Relaxed structures: LiZn2GaS4

In LiZn2GaS4, every Zn atom was replaced by Mg or Cd. Each began in the structure of LiZn2GaS4, and the atoms and the lattice relaxed within its symmetry.

LiZn2GaS4 (I-42m), relaxed in AM05 (VASP):
{"group": "I-42m", "cell": {"a": 5.45, "c": 10.556}, "sites": [["Ga", "2b", 0, 0, 0.5], ["Li", "2a", 0, 0, 0], ["S", "8i", 0.2409, 0.2409, 0.6255], ["Zn", "4d", 0, 0.5, 0.25]]}

LiMg2GaS4 (I-42m), relaxed in PBEsol (our DFT code):
{"group": "I-42m", "cell": {"a": 5.631, "c": 10.724}, "sites": [["Ga", "2b", 0, 0, 0.5], ["Li", "2a", 0, 0, 0], ["Mg", "4d", 0, 0.5, 0.25], ["S", "8i", 0.2379, 0.2379, 0.6189]]}

LiMg2GaS4 (I-42m), relaxed in AM05 (VASP):
{"group": "I-42m", "cell": {"a": 5.659, "c": 10.744}, "sites": [["Ga", "2b", 0, 0, 0.5], ["Li", "2a", 0, 0, 0], ["Mg", "4d", 0, 0.5, 0.25], ["S", "8i", 0.2362, 0.2362, 0.6194]]}

LiMg2GaS4 (I-42m), relaxed in r2SCAN+D4 (our DFT code):
{"group": "I-42m", "cell": {"a": 5.622, "c": 10.729}, "sites": [["Ga", "2b", 0, 0, 0.5], ["Li", "2a", 0, 0, 0], ["Mg", "4d", 0, 0.5, 0.25], ["S", "8i", 0.2374, 0.2374, 0.6194]]}

LiCd2GaS4 (I-42m), relaxed in AM05 (VASP):
{"group": "I-42m", "cell": {"a": 5.744, "c": 10.951}, "sites": [["Cd", "4d", 0, 0.5, 0.25], ["Ga", "2b", 0, 0, 0.5], ["Li", "2a", 0, 0, 0], ["S", "8i", 0.2364, 0.2364, 0.6133]]}

LiCd2GaS4 (I-42m), relaxed in r2SCAN+D4 (our DFT code):
{"group": "I-42m", "cell": {"a": 5.719, "c": 10.961}, "sites": [["Cd", "4d", 0, 0.5, 0.25], ["Ga", "2b", 0, 0, 0.5], ["Li", "2a", 0, 0, 0], ["S", "8i", 0.2376, 0.2376, 0.6123]]}

LiCd2GaS4 (I-42m), held on the lattice of LiZn2GaS4, relaxed in r2SCAN (our DFT code):
{"group": "I-42m", "cell": {"a": 5.455, "c": 10.577}, "sites": [["Cd", "4d", 0, 0.5, 0.25], ["Ga", "2b", 0, 0, 0.5], ["Li", "2a", 0, 0, 0], ["S", "8i", 0.2465, 0.2465, 0.609]]}

LiCd2GaS4 (I-42m), held on the lattice of LiZn2GaS4, relaxed in PBEsol (our DFT code):
{"group": "I-42m", "cell": {"a": 5.423, "c": 10.531}, "sites": [["Cd", "4d", 0, 0.5, 0.25], ["Ga", "2b", 0, 0, 0.5], ["Li", "2a", 0, 0, 0], ["S", "8i", 0.2479, 0.2479, 0.6093]]}

LiCd2GaS4 (I-42m), held on the lattice of LiZn2GaS4, relaxed in AM05 (VASP):
{"group": "I-42m", "cell": {"a": 5.45, "c": 10.556}, "sites": [["Cd", "4d", 0, 0.5, 0.25], ["Ga", "2b", 0, 0, 0.5], ["Li", "2a", 0, 0, 0], ["S", "8i", 0.2462, 0.2462, 0.6095]]}

LiCd2GaS4 (I-42m), held on the lattice of LiZn2GaS4, relaxed in r2SCAN+D4 (our DFT code):
{"group": "I-42m", "cell": {"a": 5.431, "c": 10.538}, "sites": [["Cd", "4d", 0, 0.5, 0.25], ["Ga", "2b", 0, 0, 0.5], ["Li", "2a", 0, 0, 0], ["S", "8i", 0.2473, 0.2473, 0.6087]]}
